Relaxed crystal structures

Cu2CdGeO4 (I-42m), relaxed in r2SCAN:
{"group": "I-42m", "cell": {"a": 4.824, "c": 8.735}, "sites": [["Cd", "2a", 0, 0, 0], ["Cu", "4d", 0, 0.5, 0.25], ["Ge", "2b", 0, 0, 0.5], ["O", "8i", 0.2115, 0.2115, 0.381]]}

K2CdGeO4 (I-42m), relaxed in r2SCAN:
{"group": "I-42m", "cell": {"a": 4.791, "c": 11.893}, "sites": [["Cd", "2a", 0, 0, 0], ["K", "4d", 0, 0.5, 0.25], ["Ge", "2b", 0, 0, 0.5], ["O", "8i", 0.2109, 0.2109, 0.4112]]}

Cd2GeSiAs4 (I-42m), relaxed in r2SCAN:
{"group": "I-42m", "cell": {"a": 5.674, "c": 12.276}, "sites": [["Ge", "2a", 0, 0, 0], ["Cd", "4d", 0, 0.5, 0.25], ["Si", "2b", 0, 0, 0.5], ["As", "8i", 0.2424, 0.2424, 0.3861]]}

Cd2BeSiO4 (I-42m), relaxed in PBEsol:
{"group": "I-42m", "cell": {"a": 4.017, "c": 11.662}, "sites": [["Be", "2a", 0, 0, 0], ["Cd", "4d", 0, 0.5, 0.25], ["Si", "2b", 0, 0, 0.5], ["O", "8i", 0.2469, 0.2469, 0.424]]}

Cu2CdGaO4 (I-42m), relaxed in r2SCAN:
{"group": "I-42m", "cell": {"a": 5.463, "c": 6.057}, "sites": [["Cd", "2a", 0, 0, 0], ["Cu", "4d", 0, 0.5, 0.25], ["Ga", "2b", 0, 0, 0.5], ["O", "8i", 0.1864, 0.1864, 0.3026]]}

Cu2CdTiO4 (I-42m), relaxed in r2SCAN:
{"group": "I-42m", "cell": {"a": 5.551, "c": 6.079}, "sites": [["Cd", "2a", 0, 0, 0], ["Cu", "4d", 0, 0.5, 0.25], ["Ti", "2b", 0, 0, 0.5], ["O", "8i", 0.1841, 0.1841, 0.3092]]}

Cu2CdGeO4 (I-42m), relaxed in PBEsol:
{"group": "I-42m", "cell": {"a": 4.799, "c": 8.724}, "sites": [["Cd", "2a", 0, 0, 0], ["Cu", "4d", 0, 0.5, 0.25], ["Ge", "2b", 0, 0, 0.5], ["O", "8i", 0.2126, 0.2126, 0.3788]]}

BaCu2CdO4 (I-42m), relaxed in PBEsol:
{"group": "I-42m", "cell": {"a": 5.418, "c": 7.352}, "sites": [["Ba", "2a", 0, 0, 0], ["Cu", "4d", 0, 0.5, 0.25], ["Cd", "2b", 0, 0, 0.5], ["O", "8i", 0.2144, 0.2144, 0.2938]]}
